Relaxed structures from a DFT study of AlI2 adsorbed on Al-terminated Al3Ti(110)

They can include metastable forms and reference structures, such as a clean host or a free molecule. Learned potentials proposed many of the starting structures, and made any amorphous part.

A slab (Al67I2Ti18), relaxed in rev-vdW-DF2 with the first 48 atoms held:
87
Lattice="10.842 0 0 -2.7105 12.9145 0 0 0 25" pbc="T T F"
Al 1.355 2.152 6
Al 4.066 2.152 6
Al 6.776 2.152 6
Al 9.487 2.152 6
Al -1.355 6.457 6
Al 1.355 6.457 6
Al 4.066 6.457 6
Al 6.776 6.457 6
Al -1.355 10.762 6
Al 1.355 10.762 6
Al 4.066 10.762 6
Al 6.776 10.762 6
Al 0 0 7.355
Ti 2.711 0 7.355
Al 5.421 0 7.355
Ti 8.132 0 7.355
Ti 0 4.305 7.355
Al 2.71 4.305 7.355
Ti 5.421 4.305 7.355
Al 8.132 4.305 7.355
Al 0 8.61 7.355
Ti 2.711 8.61 7.355
Al 5.421 8.61 7.355
Ti 8.131 8.61 7.355
Al 1.355 2.152 8.71
Al 4.066 2.152 8.71
Al 6.776 2.152 8.71
Al 9.487 2.152 8.71
Al -1.355 6.457 8.71
Al 1.355 6.457 8.71
Al 4.066 6.457 8.71
Al 6.776 6.457 8.71
Al -1.355 10.762 8.71
Al 1.355 10.762 8.71
Al 4.066 10.762 8.71
Al 6.776 10.762 8.71
Ti 0 0 10.066
Al 2.711 0 10.066
Ti 5.421 0 10.066
Al 8.132 0 10.066
Al 0 4.305 10.066
Ti 2.71 4.305 10.066
Al 5.421 4.305 10.066
Ti 8.132 4.305 10.066
Ti 0 8.61 10.066
Al 2.711 8.61 10.066
Ti 5.421 8.61 10.066
Al 8.131 8.61 10.066
Al 6.776 2.145 11.396
Al 1.36 2.153 11.411
Al 4.065 2.157 11.403
Al 9.491 2.152 11.389
Al 1.351 6.458 11.389
Al 4.066 6.464 11.396
Al 6.777 6.452 11.403
Al 9.482 6.457 11.41
Al -1.355 10.762 11.409
Al 1.354 10.763 11.408
Al 4.066 10.762 11.413
Al 6.778 10.761 11.408
Ti 2.715 0.004 12.784
Ti 0 4.305 12.78
Ti 5.422 4.305 12.79
Ti 2.696 8.612 12.774
Ti 8.127 8.607 12.784
Ti 5.435 12.913 12.774
Al 2.697 4.343 12.927
Al 8.146 4.267 12.927
Al 5.432 0.011 12.988
Al -0.012 8.621 12.963
Al 5.41 8.599 12.988
Al -2.698 12.903 12.963
Al 4.039 2.142 14.034
Al 9.527 2.142 14.033
Al 1.316 6.467 14.034
Al 6.803 6.469 14.035
Al 6.841 2.093 14.107
Al 1.362 2.163 14.064
Al 9.48 6.447 14.064
Al 4.002 6.517 14.107
Al -1.355 10.762 14.066
Al 1.362 10.76 14.062
Al 4.066 10.762 14.068
Al 6.77 10.765 14.062
Al 5.42 4.306 15.37
I 6.802 2.716 16.999
I 4.058 5.907 17.002

A slab (Al67I2Ti18), relaxed in rev-vdW-DF2 with the first 48 atoms held:
87
Lattice="10.842 0 0 -2.7105 12.9145 0 0 0 25" pbc="T T F"
Al 1.355 2.152 6
Al 4.066 2.152 6
Al 6.776 2.152 6
Al 9.487 2.152 6
Al -1.355 6.457 6
Al 1.355 6.457 6
Al 4.066 6.457 6
Al 6.776 6.457 6
Al -1.355 10.762 6
Al 1.355 10.762 6
Al 4.066 10.762 6
Al 6.776 10.762 6
Al 0 0 7.355
Ti 2.711 0 7.355
Al 5.421 0 7.355
Ti 8.132 0 7.355
Ti 0 4.305 7.355
Al 2.71 4.305 7.355
Ti 5.421 4.305 7.355
Al 8.132 4.305 7.355
Al 0 8.61 7.355
Ti 2.711 8.61 7.355
Al 5.421 8.61 7.355
Ti 8.131 8.61 7.355
Al 1.355 2.152 8.71
Al 4.066 2.152 8.71
Al 6.776 2.152 8.71
Al 9.487 2.152 8.71
Al -1.355 6.457 8.71
Al 1.355 6.457 8.71
Al 4.066 6.457 8.71
Al 6.776 6.457 8.71
Al -1.355 10.762 8.71
Al 1.355 10.762 8.71
Al 4.066 10.762 8.71
Al 6.776 10.762 8.71
Ti 0 0 10.066
Al 2.711 0 10.066
Ti 5.421 0 10.066
Al 8.132 0 10.066
Al 0 4.305 10.066
Ti 2.71 4.305 10.066
Al 5.421 4.305 10.066
Ti 8.132 4.305 10.066
Ti 0 8.61 10.066
Al 2.711 8.61 10.066
Ti 5.421 8.61 10.066
Al 8.131 8.61 10.066
Al 1.357 2.151 11.408
Al 4.066 2.152 11.409
Al 6.775 2.153 11.408
Al 9.487 2.152 11.413
Al 9.487 6.45 11.397
Al 1.359 6.456 11.389
Al 4.071 6.458 11.411
Al 6.776 6.463 11.403
Al -1.355 10.756 11.403
Al 1.35 10.761 11.411
Al 4.061 10.763 11.389
Al 6.776 10.769 11.396
Ti 8.118 0.002 12.775
Ti 0.015 4.303 12.775
Ti 5.426 4.309 12.784
Ti 2.711 8.61 12.78
Ti 8.132 8.61 12.79
Ti -0.004 12.91 12.784
Al 0.014 8.572 12.926
Al 5.408 8.648 12.927
Al 5.409 0.011 12.963
Al 2.723 4.293 12.963
Al 8.143 4.316 12.987
Al 8.121 12.904 12.988
Al 1.396 6.447 14.033
Al 6.75 6.447 14.035
Al -1.326 10.773 14.035
Al 4.027 10.772 14.034
Al 6.783 2.15 14.062
Al 1.35 2.155 14.062
Al 4.066 2.152 14.065
Al 9.487 2.153 14.068
Al -1.29 6.398 14.108
Al 4.073 6.468 14.065
Al 1.35 10.751 14.065
Al 6.713 10.822 14.107
Al 8.133 8.61 15.372
I -1.324 7.026 17.001
I 6.752 10.198 17.001

A slab (Al67I2Ti18), relaxed in rev-vdW-DF2 with the first 48 atoms held:
87
Lattice="10.842 0 0 -2.7105 12.9145 0 0 0 25" pbc="T T F"
Al 1.355 2.152 6
Al 4.066 2.152 6
Al 6.776 2.152 6
Al 9.487 2.152 6
Al -1.355 6.457 6
Al 1.355 6.457 6
Al 4.066 6.457 6
Al 6.776 6.457 6
Al -1.355 10.762 6
Al 1.355 10.762 6
Al 4.066 10.762 6
Al 6.776 10.762 6
Al 0 0 7.355
Ti 2.711 0 7.355
Al 5.421 0 7.355
Ti 8.132 0 7.355
Ti 0 4.305 7.355
Al 2.71 4.305 7.355
Ti 5.421 4.305 7.355
Al 8.132 4.305 7.355
Al 0 8.61 7.355
Ti 2.711 8.61 7.355
Al 5.421 8.61 7.355
Ti 8.131 8.61 7.355
Al 1.355 2.152 8.71
Al 4.066 2.152 8.71
Al 6.776 2.152 8.71
Al 9.487 2.152 8.71
Al -1.355 6.457 8.71
Al 1.355 6.457 8.71
Al 4.066 6.457 8.71
Al 6.776 6.457 8.71
Al -1.355 10.762 8.71
Al 1.355 10.762 8.71
Al 4.066 10.762 8.71
Al 6.776 10.762 8.71
Ti 0 0 10.066
Al 2.711 0 10.066
Ti 5.421 0 10.066
Al 8.132 0 10.066
Al 0 4.305 10.066
Ti 2.71 4.305 10.066
Al 5.421 4.305 10.066
Ti 8.132 4.305 10.066
Ti 0 8.61 10.066
Al 2.711 8.61 10.066
Ti 5.421 8.61 10.066
Al 8.131 8.61 10.066
Al 1.355 2.145 11.397
Al 4.07 2.152 11.389
Al 6.781 2.153 11.411
Al 9.486 2.157 11.402
Al -1.355 6.464 11.397
Al 1.356 6.452 11.403
Al 4.061 6.456 11.411
Al 6.772 6.458 11.389
Al -1.355 10.762 11.413
Al 1.357 10.761 11.408
Al 4.066 10.762 11.409
Al 6.775 10.763 11.408
Ti 8.136 0.003 12.784
Ti 0 4.305 12.789
Ti 5.421 4.305 12.779
Ti 2.706 8.607 12.784
Ti 8.117 8.611 12.775
Ti 0.014 12.913 12.774
Al 2.724 4.266 12.927
Al 8.118 4.343 12.927
Al 0.011 0.011 12.987
Al -0.011 8.599 12.988
Al 5.409 8.621 12.963
Al 2.723 12.903 12.963
Al 4.106 2.142 14.034
Al 9.46 2.142 14.033
Al 1.382 6.468 14.034
Al 6.736 6.467 14.034
Al 1.42 2.094 14.108
Al 6.783 2.163 14.065
Al 4.059 6.447 14.064
Al 9.422 6.516 14.108
Al -1.355 10.762 14.068
Al 1.349 10.764 14.062
Al 4.066 10.762 14.066
Al 6.783 10.759 14.062
Al 0 4.305 15.37
I 1.373 2.712 17.001
I 9.475 5.904 17.003

A slab (Al67I2Ti18), relaxed in rev-vdW-DF2 with the first 48 atoms held:
87
Lattice="10.842 0 0 -2.7105 12.9145 0 0 0 25" pbc="T T F"
Al 1.355 2.152 6
Al 4.066 2.152 6
Al 6.776 2.152 6
Al 9.487 2.152 6
Al -1.355 6.457 6
Al 1.355 6.457 6
Al 4.066 6.457 6
Al 6.776 6.457 6
Al -1.355 10.762 6
Al 1.355 10.762 6
Al 4.066 10.762 6
Al 6.776 10.762 6
Al 0 0 7.355
Ti 2.711 0 7.355
Al 5.421 0 7.355
Ti 8.132 0 7.355
Ti 0 4.305 7.355
Al 2.71 4.305 7.355
Ti 5.421 4.305 7.355
Al 8.132 4.305 7.355
Al 0 8.61 7.355
Ti 2.711 8.61 7.355
Al 5.421 8.61 7.355
Ti 8.131 8.61 7.355
Al 1.355 2.152 8.71
Al 4.066 2.152 8.71
Al 6.776 2.152 8.71
Al 9.487 2.152 8.71
Al -1.355 6.457 8.71
Al 1.355 6.457 8.71
Al 4.066 6.457 8.71
Al 6.776 6.457 8.71
Al -1.355 10.762 8.71
Al 1.355 10.762 8.71
Al 4.066 10.762 8.71
Al 6.776 10.762 8.71
Ti 0 0 10.066
Al 2.711 0 10.066
Ti 5.421 0 10.066
Al 8.132 0 10.066
Al 0 4.305 10.066
Ti 2.71 4.305 10.066
Al 5.421 4.305 10.066
Ti 8.132 4.305 10.066
Ti 0 8.61 10.066
Al 2.711 8.61 10.066
Ti 5.421 8.61 10.066
Al 8.131 8.61 10.066
Al 1.356 2.157 11.4
Al 4.068 2.156 11.384
Al 6.774 2.155 11.41
Al 9.486 2.154 11.4
Al 1.353 6.458 11.41
Al 4.064 6.457 11.408
Al 6.772 6.456 11.408
Al 9.483 6.459 11.407
Al -1.355 10.757 11.402
Al 1.358 10.758 11.38
Al 4.065 10.759 11.409
Al 6.777 10.761 11.403
Ti 2.722 0 12.818
Ti 8.141 0 12.786
Ti -0.014 4.313 12.77
Ti 5.418 4.307 12.779
Ti 2.708 8.605 12.782
Ti 8.117 8.605 12.767
Al 5.455 0.001 12.904
Al 10.84 0.001 12.994
Al 2.706 4.305 12.959
Al 8.122 4.318 12.964
Al -0.004 8.607 12.961
Al 5.412 8.599 12.961
Al 4.099 2.17 14.015
Al 9.461 2.167 14.044
Al 1.388 10.745 14.012
Al 6.753 10.747 14.049
Al 6.78 2.155 14.066
Al 1.307 2.255 14.108
Al 1.344 6.449 14.069
Al 4.056 6.458 14.065
Al 6.771 6.46 14.063
Al 9.48 6.462 14.063
Al -1.403 10.659 14.106
Al 4.07 10.762 14.063
Al -0.207 12.913 15.363
I 1.874 2.054 16.991
I -0.746 10.84 16.996
